Relaxed structures from a DFT study of an ordered alloy with Mg on 1 of 8 Ga sites in GaAs (F-43m); neutral Ga7MgAs8 cell of symmetry F-43m, in shear on (111) along [11-2]

They can include metastable forms, forms that only their symmetry keeps from distorting, and reference structures, such as a clean host or a free molecule. Many lattices were held, and may come from another functional.

The crystal with its guest (Ga7MgAs8), relaxed in r2SCAN with the lattice free:
{"group": "F-43m", "cell": {"a": 11.414}, "sites": [["As", "16e", 0.1253, 0.1253, 0.6253], ["As", "16e", 0.1276, 0.1276, 0.1276], ["Ga", "4b", 0, 0, 0.5], ["Ga", "24g", 0.0027, 0.25, 0.25], ["Mg", "4a", 0, 0, 0]]}

The crystal with its guest (Ga7MgAs8), relaxed in r2SCAN with its shear strain held at 1.4% and its other strains free:
{"group": "Cm", "cell": {"a": 13.914, "b": 8.086, "c": 8.119, "beta": 125.52}, "sites": [["As", "2a", 0.3727, 0.5, 0.6173], ["As", "2a", 0.3728, 0.5, 0.1286], ["As", "2a", 0.3748, 0, 0.6255], ["As", "2a", 0.3749, 0, 0.1247], ["As", "4b", 0.1255, 0.2495, 0.6257], ["As", "4b", 0.1276, 0.2552, 0.1279], ["Ga", "2a", 0.0027, 0.5, 0.0025], ["Ga", "2a", 0.497, 0.5, 0.4968], ["Ga", "2a", 0.5, 0, 0.4999], ["Ga", "4b", 0.2499, 0.2526, 0.0023], ["Ga", "4b", 0.2499, 0.2526, 0.497], ["Mg", "2a", 0.4994, 0.5, 0.9988]]}

The crystal with its guest (Ga7MgAs8), relaxed in r2SCAN with its shear strain held at 3.5% and its other strains free:
{"group": "Cm", "cell": {"a": 13.822, "b": 8.11, "c": 8.191, "beta": 125.96}, "sites": [["As", "2a", 0.3731, 0.5, 0.6173], ["As", "2a", 0.3734, 0.5, 0.13], ["As", "2a", 0.3751, 0, 0.6257], ["As", "2a", 0.3751, 0, 0.1253], ["As", "4b", 0.126, 0.2495, 0.6263], ["As", "4b", 0.1275, 0.2552, 0.1282], ["Ga", "2a", 0.0001, 0.5, 0.4998], ["Ga", "2a", 0.0026, 0.5, 0.0022], ["Ga", "2a", 0.4966, 0.5, 0.4964], ["Ga", "4b", 0.2496, 0.2523, 0.002], ["Ga", "4b", 0.2496, 0.2525, 0.4965], ["Mg", "2a", 0.4985, 0.5, 0.9972]]}

The crystal with its guest (Ga7MgAs8), relaxed in r2SCAN with its shear strain held at 7% and its other strains free:
{"group": "Cm", "cell": {"a": 13.675, "b": 8.157, "c": 8.311, "beta": 126.75}, "sites": [["As", "2a", 0.3738, 0.5, 0.617], ["As", "2a", 0.3744, 0.5, 0.1322], ["As", "2a", 0.3754, 0, 0.626], ["As", "2a", 0.3754, 0, 0.1262], ["As", "4b", 0.1268, 0.2497, 0.6274], ["As", "4b", 0.1271, 0.2551, 0.1284], ["Ga", "2a", 0, 0.5, 0.4996], ["Ga", "2a", 0.0024, 0.5, 0.0019], ["Ga", "2a", 0.4966, 0.5, 0.4959], ["Ga", "4b", 0.2493, 0.2521, 0.0017], ["Ga", "4b", 0.2493, 0.2523, 0.4959], ["Mg", "2a", 0.4968, 0.5, 0.9946]]}

The crystal with its guest (Ga7MgAs8), relaxed in r2SCAN with its shear strain held at 10.5% and its other strains free:
{"group": "Cm", "cell": {"a": 13.546, "b": 8.207, "c": 8.432, "beta": 127.68}, "sites": [["As", "2a", 0.3744, 0.5, 0.6163], ["As", "2a", 0.3752, 0.5, 0.1342], ["As", "2a", 0.3757, 0, 0.6261], ["As", "2a", 0.3758, 0, 0.1271], ["As", "4b", 0.1265, 0.2548, 0.1279], ["As", "4b", 0.1277, 0.2499, 0.6284], ["Ga", "2a", 0, 0.5, 0.4997], ["Ga", "2a", 0.0024, 0.5, 0.0018], ["Ga", "2a", 0.4969, 0.5, 0.4961], ["Ga", "4b", 0.249, 0.2521, 0.4951], ["Ga", "4b", 0.2491, 0.2519, 0.0018], ["Mg", "2a", 0.4947, 0.5, 0.9922]]}

The crystal with its guest (Ga7MgAs8), relaxed in r2SCAN with its shear strain held at 14% and its other strains free:
{"group": "Cm", "cell": {"a": 13.432, "b": 8.253, "c": 8.554, "beta": 128.68}, "sites": [["As", "2a", 0.3752, 0.5, 0.6157], ["As", "2a", 0.376, 0, 0.6261], ["As", "2a", 0.3762, 0, 0.1279], ["As", "2a", 0.3763, 0.5, 0.1366], ["As", "4b", 0.1258, 0.2544, 0.1272], ["As", "4b", 0.1289, 0.2502, 0.6297], ["Ga", "2a", 0, 0.5, 0.4997], ["Ga", "2a", 0.0022, 0.5, 0.0016], ["Ga", "2a", 0.4974, 0.5, 0.4967], ["Ga", "4b", 0.2487, 0.2519, 0.4942], ["Ga", "4b", 0.2489, 0.2519, 0.002], ["Mg", "2a", 0.4922, 0.5, 0.9896]]}

The crystal with its guest (Ga7MgAs8), relaxed in r2SCAN with its shear strain held at 17.5% and its other strains free:
{"group": "Cm", "cell": {"a": 13.33, "b": 8.298, "c": 8.676, "beta": 129.75}, "sites": [["As", "2a", 0.3761, 0.5, 0.6154], ["As", "2a", 0.3764, 0, 0.6262], ["As", "2a", 0.3767, 0, 0.1287], ["As", "2a", 0.3772, 0.5, 0.1388], ["As", "4b", 0.1249, 0.2538, 0.1261], ["As", "4b", 0.1304, 0.2505, 0.6311], ["Ga", "2a", 0, 0.5, 0.4997], ["Ga", "2a", 0.002, 0.5, 0.0015], ["Ga", "2a", 0.498, 0.5, 0.4974], ["Ga", "4b", 0.2483, 0.2518, 0.4932], ["Ga", "4b", 0.2486, 0.2517, 0.0024], ["Mg", "2a", 0.4891, 0.5, 0.9867]]}

The crystal with its guest (Ga7MgAs8), relaxed in r2SCAN with its shear strain held at 21% and its other strains free:
{"group": "Cm", "cell": {"a": 13.248, "b": 8.339, "c": 8.801, "beta": 130.88}, "sites": [["As", "2a", 0.377, 0.5, 0.6148], ["As", "2a", 0.3772, 0, 0.6263], ["As", "2a", 0.3775, 0, 0.1296], ["As", "2a", 0.3778, 0.5, 0.1407], ["As", "4b", 0.1238, 0.2529, 0.125], ["As", "4b", 0.1321, 0.2507, 0.6327], ["Ga", "2a", 0.0003, 0.5, 0.4999], ["Ga", "2a", 0.0021, 0.5, 0.0016], ["Ga", "2a", 0.4987, 0.5, 0.498], ["Ga", "4b", 0.2481, 0.2515, 0.4922], ["Ga", "4b", 0.2482, 0.2514, 0.003], ["Mg", "2a", 0.485, 0.5, 0.9831]]}

The crystal with its guest (Ga7MgAs8), relaxed in r2SCAN with its shear strain held at 24.5% and its other strains free:
{"group": "Cm", "cell": {"a": 13.178, "b": 8.376, "c": 8.927, "beta": 132.04}, "sites": [["As", "2a", 0.3778, 0.5, 0.6141], ["As", "2a", 0.3783, 0.5, 0.1425], ["As", "2a", 0.3784, 0, 0.6271], ["As", "2a", 0.3786, 0, 0.1309], ["As", "4b", 0.1225, 0.2515, 0.1235], ["As", "4b", 0.1342, 0.2508, 0.6347], ["Ga", "2a", 0.0008, 0.5, 0.5004], ["Ga", "2a", 0.0027, 0.5, 0.0022], ["Ga", "2a", 0.4992, 0.5, 0.4986], ["Ga", "4b", 0.2478, 0.251, 0.4911], ["Ga", "4b", 0.2478, 0.2509, 0.0037], ["Mg", "2a", 0.4797, 0.5, 0.9782]]}

The crystal with its guest (Ga7MgAs8), relaxed in r2SCAN with its shear strain held at 28% and its other strains free:
{"group": "Cm", "cell": {"a": 13.126, "b": 8.402, "c": 9.056, "beta": 133.23}, "sites": [["As", "2a", 0.3788, 0.5, 0.6133], ["As", "2a", 0.3789, 0.5, 0.1449], ["As", "2a", 0.38, 0, 0.1332], ["As", "2a", 0.38, 0, 0.6277], ["As", "4b", 0.1206, 0.2498, 0.1211], ["As", "4b", 0.1373, 0.251, 0.6375], ["Ga", "2a", 0.0004, 0, 0.5001], ["Ga", "2a", 0.0015, 0.5, 0.5014], ["Ga", "2a", 0.003, 0.5, 0.0029], ["Ga", "4b", 0.2473, 0.2506, 0.0047], ["Ga", "4b", 0.2474, 0.2507, 0.4891], ["Mg", "2a", 0.4724, 0.5, 0.9717]]}

The crystal with its guest (Ga7MgAs8), relaxed in r2SCAN with its shear strain held at 35% and its other strains free:
{"group": "Cm", "cell": {"a": 13.075, "b": 8.333, "c": 9.164, "beta": 134.39}, "sites": [["As", "2a", 0.2259, 0.5, 0.8425], ["As", "2a", 0.2429, 0, 0.8568], ["As", "2a", 0.2573, 0.5, 0.371], ["As", "2a", 0.274, 0, 0.3907], ["As", "4b", 0.4998, 0.254, 0.3453], ["As", "4b", 0.4998, 0.2612, 0.8913], ["Ga", "2a", 0.0001, 0.5, 0.488], ["Ga", "2a", 0.0004, 0, 0.4954], ["Ga", "2a", 0.4998, 0, 0.995], ["Ga", "4b", 0.2327, 0.2492, 0.9871], ["Ga", "4b", 0.2674, 0.2509, 0.5215], ["Mg", "2a", 0.0001, 0, 0.0702]]}

The crystal with its guest (Ga7MgAs8), relaxed in r2SCAN with its shear strain held at 33.25% and its other strains free:
{"group": "Cm", "cell": {"a": 13.092, "b": 8.375, "c": 9.252, "beta": 134.95}, "sites": [["As", "2a", 0.2286, 0.5, 0.8472], ["As", "2a", 0.2446, 0, 0.8606], ["As", "2a", 0.2555, 0.5, 0.3713], ["As", "2a", 0.2715, 0, 0.39], ["As", "4b", 0.4999, 0.2571, 0.887], ["As", "4b", 0.4999, 0.2527, 0.3517], ["Ga", "2a", 0.0002, 0.5, 0.4925], ["Ga", "2a", 0.0003, 0, 0.4965], ["Ga", "2a", 0.4999, 0, 0.9958], ["Ga", "4b", 0.236, 0.2495, 0.9899], ["Ga", "4b", 0.2637, 0.2505, 0.5174], ["Mg", "2a", 0.0001, 0, 0.0543]]}

The crystal with its guest (Ga7MgAs8), relaxed in r2SCAN with its shear strain held at 31.5% and its other strains free:
{"group": "Cm", "cell": {"a": 13.101, "b": 8.396, "c": 9.194, "beta": 134.45}, "sites": [["As", "2a", 0.3802, 0.5, 0.6111], ["As", "2a", 0.3804, 0.5, 0.1494], ["As", "2a", 0.3822, 0, 0.6281], ["As", "2a", 0.3825, 0, 0.1367], ["As", "4b", 0.1164, 0.2461, 0.1166], ["As", "4b", 0.1433, 0.2519, 0.6435], ["Ga", "2a", 0.0028, 0.5, 0.5027], ["Ga", "2a", 0.0037, 0.5, 0.0034], ["Ga", "2a", 0.0044, 0, 0.5042], ["Ga", "4b", 0.2466, 0.25, 0.4856], ["Ga", "4b", 0.2468, 0.25, 0.0078], ["Mg", "2a", 0.4577, 0.5, 0.9574]]}

The crystal with its guest (Ga7MgAs8), relaxed in PBEsol with the lattice free:
{"group": "F-43m", "cell": {"a": 11.398}, "sites": [["As", "16e", 0.1223, 0.1223, 0.1223], ["As", "16e", 0.1247, 0.1247, 0.6247], ["Ga", "4d", 0.25, 0.25, 0.75], ["Ga", "24f", 0, 0, 0.2475], ["Mg", "4c", 0.25, 0.25, 0.25]]}

The crystal with its guest (Ga7MgAs8), relaxed in PBEsol with its shear strain held at 1.4% and its other strains free:
{"group": "Cm", "cell": {"a": 13.894, "b": 8.074, "c": 8.107, "beta": 125.53}, "sites": [["As", "2a", 0.3726, 0.5, 0.6168], ["As", "2a", 0.3728, 0.5, 0.1288], ["As", "2a", 0.3748, 0, 0.6255], ["As", "2a", 0.3749, 0, 0.1246], ["As", "4b", 0.1256, 0.2495, 0.6257], ["As", "4b", 0.1277, 0.2554, 0.128], ["Ga", "2a", 0.0024, 0.5, 0.0023], ["Ga", "2a", 0.4973, 0.5, 0.4972], ["Ga", "2a", 0.4999, 0, 0.4999], ["Ga", "4b", 0.2498, 0.2524, 0.4972], ["Ga", "4b", 0.2499, 0.2524, 0.0022], ["Mg", "2a", 0.4993, 0.5, 0.9987]]}

The crystal with its guest (Ga7MgAs8), relaxed in PBEsol with its shear strain held at 3.5% and its other strains free:
{"group": "Cm", "cell": {"a": 13.799, "b": 8.1, "c": 8.178, "beta": 125.95}, "sites": [["As", "2a", 0.3729, 0.5, 0.6166], ["As", "2a", 0.3734, 0.5, 0.1302], ["As", "2a", 0.375, 0, 0.6259], ["As", "2a", 0.3751, 0, 0.1253], ["As", "4b", 0.126, 0.2496, 0.6264], ["As", "4b", 0.1276, 0.2553, 0.1283], ["Ga", "2a", 0.0024, 0.5, 0.0021], ["Ga", "2a", 0.4972, 0.5, 0.4968], ["Ga", "2a", 0.4999, 0, 0.4998], ["Ga", "4b", 0.2496, 0.2523, 0.4967], ["Ga", "4b", 0.2497, 0.2522, 0.0019], ["Mg", "2a", 0.4983, 0.5, 0.9967]]}

The crystal with its guest (Ga7MgAs8), relaxed in PBEsol with its shear strain held at 7% and its other strains free:
{"group": "Cm", "cell": {"a": 13.657, "b": 8.144, "c": 8.299, "beta": 126.77}, "sites": [["As", "2a", 0.3736, 0.5, 0.616], ["As", "2a", 0.3743, 0.5, 0.1325], ["As", "2a", 0.3755, 0, 0.6264], ["As", "2a", 0.3757, 0, 0.1264], ["As", "4b", 0.1269, 0.2498, 0.6275], ["As", "4b", 0.1272, 0.255, 0.1284], ["Ga", "2a", 0.0025, 0.5, 0.002], ["Ga", "2a", 0.4971, 0.5, 0.4965], ["Ga", "2a", 0.4998, 0, 0.4997], ["Ga", "4b", 0.2493, 0.252, 0.496], ["Ga", "4b", 0.2494, 0.2518, 0.0016], ["Mg", "2a", 0.4961, 0.5, 0.9937]]}

The crystal with its guest (Ga7MgAs8), relaxed in PBEsol with its shear strain held at 10.5% and its other strains free:
{"group": "Cm", "cell": {"a": 13.526, "b": 8.194, "c": 8.419, "beta": 127.69}, "sites": [["As", "2a", 0.3741, 0.5, 0.6149], ["As", "2a", 0.3751, 0.5, 0.1347], ["As", "2a", 0.3759, 0, 0.6266], ["As", "2a", 0.3761, 0, 0.1272], ["As", "4b", 0.1265, 0.2544, 0.128], ["As", "4b", 0.1281, 0.2501, 0.6288], ["Ga", "2a", 0.0025, 0.5, 0.002], ["Ga", "2a", 0.4977, 0.5, 0.4968], ["Ga", "2a", 0.4999, 0, 0.4996], ["Ga", "4b", 0.249, 0.2517, 0.4951], ["Ga", "4b", 0.2491, 0.2515, 0.0018], ["Mg", "2a", 0.4935, 0.5, 0.9907]]}

The crystal with its guest (Ga7MgAs8), relaxed in PBEsol with its shear strain held at 14% and its other strains free:
{"group": "Cm", "cell": {"a": 13.409, "b": 8.24, "c": 8.539, "beta": 128.69}, "sites": [["As", "2a", 0.3749, 0.5, 0.6141], ["As", "2a", 0.376, 0.5, 0.137], ["As", "2a", 0.3764, 0, 0.6268], ["As", "2a", 0.3766, 0, 0.1282], ["As", "4b", 0.1255, 0.2538, 0.127], ["As", "4b", 0.1295, 0.2504, 0.6304], ["Ga", "2a", 0.0024, 0.5, 0.0018], ["Ga", "2a", 0.4985, 0.5, 0.4975], ["Ga", "2a", 0.5, 0, 0.4997], ["Ga", "4b", 0.2486, 0.2515, 0.4941], ["Ga", "4b", 0.2488, 0.2515, 0.0022], ["Mg", "2a", 0.4903, 0.5, 0.9873]]}

The crystal with its guest (Ga7MgAs8), relaxed in PBEsol with its shear strain held at 17.5% and its other strains free:
{"group": "Cm", "cell": {"a": 13.307, "b": 8.284, "c": 8.66, "beta": 129.77}, "sites": [["As", "2a", 0.3756, 0.5, 0.6133], ["As", "2a", 0.377, 0.5, 0.1396], ["As", "2a", 0.377, 0, 0.6269], ["As", "2a", 0.3773, 0, 0.1293], ["As", "4b", 0.1243, 0.2528, 0.1256], ["As", "4b", 0.1314, 0.2507, 0.6322], ["Ga", "2a", 0.0003, 0.5, 0.5], ["Ga", "2a", 0.0022, 0.5, 0.0018], ["Ga", "2a", 0.4995, 0.5, 0.4986], ["Ga", "4b", 0.2482, 0.2512, 0.4928], ["Ga", "4b", 0.2485, 0.2513, 0.0029], ["Mg", "2a", 0.4861, 0.5, 0.9835]]}

The crystal with its guest (Ga7MgAs8), relaxed in PBEsol with its shear strain held at 21% and its other strains free:
{"group": "Cm", "cell": {"a": 13.221, "b": 8.323, "c": 8.783, "beta": 130.9}, "sites": [["As", "2a", 0.3765, 0.5, 0.6123], ["As", "2a", 0.3778, 0.5, 0.1423], ["As", "2a", 0.3779, 0, 0.6273], ["As", "2a", 0.3783, 0, 0.1307], ["As", "4b", 0.1228, 0.2514, 0.1238], ["As", "4b", 0.1338, 0.2509, 0.6344], ["Ga", "2a", 0.0008, 0, 0.5001], ["Ga", "2a", 0.0008, 0.5, 0.5007], ["Ga", "2a", 0.0022, 0.5, 0.0019], ["Ga", "4b", 0.2478, 0.2509, 0.4911], ["Ga", "4b", 0.2482, 0.251, 0.0037], ["Mg", "2a", 0.4806, 0.5, 0.9785]]}

The crystal with its guest (Ga7MgAs8), relaxed in PBEsol with its shear strain held at 24.5% and its other strains free:
{"group": "Cm", "cell": {"a": 13.152, "b": 8.348, "c": 8.908, "beta": 132.07}, "sites": [["As", "2a", 0.3774, 0.5, 0.6106], ["As", "2a", 0.3779, 0.5, 0.1448], ["As", "2a", 0.3799, 0, 0.6281], ["As", "2a", 0.3802, 0, 0.133], ["As", "4b", 0.1202, 0.2487, 0.1212], ["As", "4b", 0.1376, 0.2512, 0.6381], ["Ga", "2a", 0.0021, 0.5, 0.5018], ["Ga", "2a", 0.0028, 0, 0.502], ["Ga", "2a", 0.003, 0.5, 0.0025], ["Ga", "4b", 0.2474, 0.2503, 0.4892], ["Ga", "4b", 0.2476, 0.2501, 0.0053], ["Mg", "2a", 0.4712, 0.5, 0.9696]]}

The crystal with its guest (Ga7MgAs8), relaxed in PBEsol with its shear strain held at 28% and its other strains free:
{"group": "Cm", "cell": {"a": 13.11, "b": 8.331, "c": 9.043, "beta": 133.26}, "sites": [["As", "2a", 0.3789, 0.5, 0.1506], ["As", "2a", 0.379, 0.5, 0.6076], ["As", "2a", 0.3833, 0, 0.6298], ["As", "2a", 0.3833, 0, 0.1374], ["As", "4b", 0.1144, 0.2429, 0.115], ["As", "4b", 0.1453, 0.2525, 0.6455], ["Ga", "2a", 0.0041, 0.5, 0.504], ["Ga", "2a", 0.0045, 0.5, 0.0043], ["Ga", "2a", 0.0086, 0, 0.5081], ["Ga", "4b", 0.2468, 0.2491, 0.0088], ["Ga", "4b", 0.247, 0.2493, 0.4844], ["Mg", "2a", 0.4512, 0.5, 0.9506]]}

The crystal with its guest (Ga7MgAs8), relaxed in PBEsol with its shear strain held at 31.5% and its other strains free:
{"group": "Cm", "cell": {"a": 13.092, "b": 8.244, "c": 9.185, "beta": 134.45}, "sites": [["As", "2a", 0.3835, 0.5, 0.6064], ["As", "2a", 0.384, 0.5, 0.1613], ["As", "2a", 0.3872, 0, 0.144], ["As", "2a", 0.3873, 0, 0.631], ["As", "4b", 0.1038, 0.2327, 0.1038], ["As", "4b", 0.1591, 0.2558, 0.6592], ["Ga", "2a", 0.006, 0.5, 0.0063], ["Ga", "2a", 0.0068, 0.5, 0.5069], ["Ga", "2a", 0.0198, 0, 0.5198], ["Ga", "4b", 0.2459, 0.2485, 0.4752], ["Ga", "4b", 0.2459, 0.2487, 0.016], ["Mg", "2a", 0.4161, 0.5, 0.916]]}

The crystal with its guest (Ga7MgAs8), relaxed in PBEsol with its shear strain held at 26.25% and its other strains free:
{"group": "Cm", "cell": {"a": 13.127, "b": 8.348, "c": 8.974, "beta": 132.67}, "sites": [["As", "2a", 0.378, 0.5, 0.6093], ["As", "2a", 0.3785, 0.5, 0.1478], ["As", "2a", 0.3809, 0, 0.6285], ["As", "2a", 0.3817, 0, 0.135], ["As", "4b", 0.1177, 0.2464, 0.1183], ["As", "4b", 0.1409, 0.2518, 0.6412], ["Ga", "2a", 0.003, 0.5, 0.5029], ["Ga", "2a", 0.0034, 0.5, 0.0029], ["Ga", "2a", 0.0055, 0, 0.5051], ["Ga", "4b", 0.2471, 0.2499, 0.4868], ["Ga", "4b", 0.2474, 0.2497, 0.0069], ["Mg", "2a", 0.4628, 0.5, 0.9621]]}

The crystal with its guest (Ga7MgAs8), relaxed in RPBE with the lattice free:
{"group": "F-43m", "cell": {"a": 11.684}, "sites": [["As", "16e", 0.1253, 0.1253, 0.8747], ["As", "16e", 0.1273, 0.1273, 0.3727], ["Ga", "4a", 0, 0, 0], ["Ga", "24g", 0.0031, 0.25, 0.25], ["Mg", "4b", 0, 0, 0.5]]}

The crystal with its guest (Ga7MgAs8), relaxed in RPBE with its shear strain held at 1.4% and its other strains free:
{"group": "Cm", "cell": {"a": 14.244, "b": 8.277, "c": 8.311, "beta": 125.53}, "sites": [["As", "2a", 0.373, 0.5, 0.618], ["As", "2a", 0.3732, 0.5, 0.1283], ["As", "2a", 0.3748, 0, 0.6255], ["As", "2a", 0.3749, 0, 0.1246], ["As", "4b", 0.1255, 0.2495, 0.6257], ["As", "4b", 0.1273, 0.2546, 0.1276], ["Ga", "2a", 0.0031, 0.5, 0.003], ["Ga", "2a", 0.4967, 0.5, 0.4965], ["Ga", "2a", 0.5, 0, 0.4999], ["Ga", "4b", 0.2499, 0.253, 0.4966], ["Ga", "4b", 0.2499, 0.253, 0.0028], ["Mg", "2a", 0.4994, 0.5, 0.9987]]}

The crystal with its guest (Ga7MgAs8), relaxed in RPBE with its shear strain held at 3.5% and its other strains free:
{"group": "Cm", "cell": {"a": 14.149, "b": 8.3, "c": 8.386, "beta": 125.95}, "sites": [["As", "2a", 0.3734, 0.5, 0.618], ["As", "2a", 0.3739, 0.5, 0.1298], ["As", "2a", 0.375, 0, 0.6258], ["As", "2a", 0.3751, 0, 0.1252], ["As", "4b", 0.1259, 0.2495, 0.6263], ["As", "4b", 0.1272, 0.2546, 0.1279], ["Ga", "2a", 0.003, 0.5, 0.0028], ["Ga", "2a", 0.4964, 0.5, 0.496], ["Ga", "2a", 0.4999, 0, 0.4998], ["Ga", "4b", 0.2497, 0.2528, 0.4962], ["Ga", "4b", 0.2497, 0.2528, 0.0024], ["Mg", "2a", 0.4984, 0.5, 0.9969]]}

The crystal with its guest (Ga7MgAs8), relaxed in RPBE with its shear strain held at 7% and its other strains free:
{"group": "Cm", "cell": {"a": 13.999, "b": 8.348, "c": 8.508, "beta": 126.75}, "sites": [["As", "2a", 0.374, 0.5, 0.6175], ["As", "2a", 0.3747, 0.5, 0.1319], ["As", "2a", 0.3753, 0, 0.6261], ["As", "2a", 0.3754, 0, 0.1262], ["As", "4b", 0.1267, 0.2497, 0.6272], ["As", "4b", 0.1268, 0.2545, 0.128], ["Ga", "2a", 0.0031, 0.5, 0.0027], ["Ga", "2a", 0.4963, 0.5, 0.4957], ["Ga", "2a", 0.4999, 0, 0.4997], ["Ga", "4b", 0.2494, 0.2525, 0.4956], ["Ga", "4b", 0.2494, 0.2524, 0.0021], ["Mg", "2a", 0.4966, 0.5, 0.9944]]}

The crystal with its guest (Ga7MgAs8), relaxed in RPBE with its shear strain held at 10.5% and its other strains free:
{"group": "Cm", "cell": {"a": 13.867, "b": 8.395, "c": 8.632, "beta": 127.66}, "sites": [["As", "2a", 0.3747, 0.5, 0.6168], ["As", "2a", 0.3755, 0.5, 0.134], ["As", "2a", 0.3757, 0, 0.6263], ["As", "2a", 0.3758, 0, 0.127], ["As", "4b", 0.1262, 0.2541, 0.1276], ["As", "4b", 0.1276, 0.25, 0.6283], ["Ga", "2a", 0.0032, 0.5, 0.0028], ["Ga", "2a", 0.4966, 0.5, 0.4958], ["Ga", "2a", 0.4998, 0, 0.4997], ["Ga", "4b", 0.2491, 0.2523, 0.495], ["Ga", "4b", 0.2492, 0.2521, 0.0021], ["Mg", "2a", 0.4945, 0.5, 0.9919]]}

The crystal with its guest (Ga7MgAs8), relaxed in RPBE with its shear strain held at 14% and its other strains free:
{"group": "Cm", "cell": {"a": 13.751, "b": 8.44, "c": 8.759, "beta": 128.65}, "sites": [["As", "2a", 0.3753, 0.5, 0.6161], ["As", "2a", 0.3761, 0, 0.6264], ["As", "2a", 0.3763, 0, 0.1279], ["As", "2a", 0.3763, 0.5, 0.136], ["As", "4b", 0.1254, 0.2537, 0.1269], ["As", "4b", 0.1288, 0.2502, 0.6295], ["Ga", "2a", 0.0031, 0.5, 0.0028], ["Ga", "2a", 0.4971, 0.5, 0.4961], ["Ga", "2a", 0.4999, 0, 0.4997], ["Ga", "4b", 0.2488, 0.252, 0.4941], ["Ga", "4b", 0.2489, 0.2518, 0.0024], ["Mg", "2a", 0.4919, 0.5, 0.9891]]}

The crystal with its guest (Ga7MgAs8), relaxed in RPBE with its shear strain held at 17.5% and its other strains free:
{"group": "Cm", "cell": {"a": 13.654, "b": 8.482, "c": 8.887, "beta": 129.72}, "sites": [["As", "2a", 0.3762, 0.5, 0.6156], ["As", "2a", 0.3767, 0, 0.6264], ["As", "2a", 0.3768, 0, 0.1288], ["As", "2a", 0.3772, 0.5, 0.138], ["As", "4b", 0.1245, 0.2531, 0.126], ["As", "4b", 0.1303, 0.2504, 0.6309], ["Ga", "2a", 0.0001, 0.5, 0.4998], ["Ga", "2a", 0.0029, 0.5, 0.0026], ["Ga", "2a", 0.4977, 0.5, 0.4967], ["Ga", "4b", 0.2485, 0.2517, 0.4931], ["Ga", "4b", 0.2486, 0.2516, 0.0029], ["Mg", "2a", 0.4888, 0.5, 0.9862]]}

The crystal with its guest (Ga7MgAs8), relaxed in RPBE with its shear strain held at 21% and its other strains free:
{"group": "Cm", "cell": {"a": 13.568, "b": 8.525, "c": 9.016, "beta": 130.83}, "sites": [["As", "2a", 0.3771, 0.5, 0.6151], ["As", "2a", 0.3772, 0, 0.6266], ["As", "2a", 0.3775, 0, 0.1298], ["As", "2a", 0.3779, 0.5, 0.14], ["As", "4b", 0.1234, 0.2522, 0.1246], ["As", "4b", 0.132, 0.2506, 0.6326], ["Ga", "2a", 0.0006, 0.5, 0.5003], ["Ga", "2a", 0.0028, 0.5, 0.0025], ["Ga", "2a", 0.4984, 0.5, 0.4974], ["Ga", "4b", 0.2482, 0.2516, 0.492], ["Ga", "4b", 0.2483, 0.2514, 0.0036], ["Mg", "2a", 0.485, 0.5, 0.9826]]}

The crystal with its guest (Ga7MgAs8), relaxed in RPBE with its shear strain held at 24.5% and its other strains free:
{"group": "Cm", "cell": {"a": 13.5, "b": 8.56, "c": 9.146, "beta": 132.0}, "sites": [["As", "2a", 0.3781, 0.5, 0.6149], ["As", "2a", 0.3781, 0, 0.6269], ["As", "2a", 0.3784, 0, 0.1311], ["As", "2a", 0.3787, 0.5, 0.1422], ["As", "4b", 0.1219, 0.2512, 0.1228], ["As", "4b", 0.1342, 0.2508, 0.6346], ["Ga", "2a", 0.001, 0.5, 0.5009], ["Ga", "2a", 0.0027, 0.5, 0.0026], ["Ga", "2a", 0.4992, 0.5, 0.4985], ["Ga", "4b", 0.2478, 0.2514, 0.4905], ["Ga", "4b", 0.2479, 0.2513, 0.0043], ["Mg", "2a", 0.4801, 0.5, 0.9785]]}

The crystal with its guest (Ga7MgAs8), relaxed in RPBE with its shear strain held at 28% and its other strains free:
{"group": "Cm", "cell": {"a": 13.451, "b": 8.579, "c": 9.281, "beta": 133.19}, "sites": [["As", "2a", 0.379, 0.5, 0.6138], ["As", "2a", 0.3793, 0.5, 0.1449], ["As", "2a", 0.3799, 0, 0.6275], ["As", "2a", 0.3801, 0, 0.1333], ["As", "4b", 0.1197, 0.2491, 0.1203], ["As", "4b", 0.1377, 0.2511, 0.6381], ["Ga", "2a", 0.0009, 0, 0.5004], ["Ga", "2a", 0.0017, 0.5, 0.5016], ["Ga", "2a", 0.0034, 0.5, 0.0033], ["Ga", "4b", 0.2473, 0.2508, 0.4883], ["Ga", "4b", 0.2473, 0.2507, 0.0056], ["Mg", "2a", 0.4717, 0.5, 0.9708]]}

The crystal with its guest (Ga7MgAs8), relaxed in RPBE with its shear strain held at 35% and its other strains free:
{"group": "Cm", "cell": {"a": 13.397, "b": 8.5, "c": 9.396, "beta": 134.37}, "sites": [["As", "2a", 0.2259, 0.5, 0.8424], ["As", "2a", 0.2419, 0, 0.8554], ["As", "2a", 0.2575, 0.5, 0.3708], ["As", "2a", 0.2739, 0, 0.3904], ["As", "4b", 0.4998, 0.2546, 0.3432], ["As", "4b", 0.4999, 0.2628, 0.8941], ["Ga", "2a", 0.0002, 0.5, 0.4864], ["Ga", "2a", 0.4995, 0, 0.994], ["Ga", "2a", 0.5, 0.5, 0.4935], ["Ga", "4b", 0.2306, 0.2491, 0.9849], ["Ga", "4b", 0.2701, 0.251, 0.524], ["Mg", "2a", 0.0001, 0, 0.0746]]}

The crystal with its guest (Ga7MgAs8), relaxed in RPBE with its shear strain held at 33.25% and its other strains free:
{"group": "Cm", "cell": {"a": 13.427, "b": 8.541, "c": 9.492, "beta": 134.98}, "sites": [["As", "2a", 0.2285, 0.5, 0.8469], ["As", "2a", 0.2439, 0, 0.8595], ["As", "2a", 0.2559, 0.5, 0.3714], ["As", "2a", 0.2716, 0, 0.3899], ["As", "4b", 0, 0.2414, 0.8892], ["As", "4b", 0.5, 0.2532, 0.35], ["Ga", "2a", 0.0001, 0.5, 0.4908], ["Ga", "2a", 0.4998, 0, 0.9949], ["Ga", "2a", 0.4999, 0.5, 0.4949], ["Ga", "4b", 0.2344, 0.2495, 0.9882], ["Ga", "4b", 0.2657, 0.2505, 0.5193], ["Mg", "2a", 0.0001, 0, 0.0582]]}
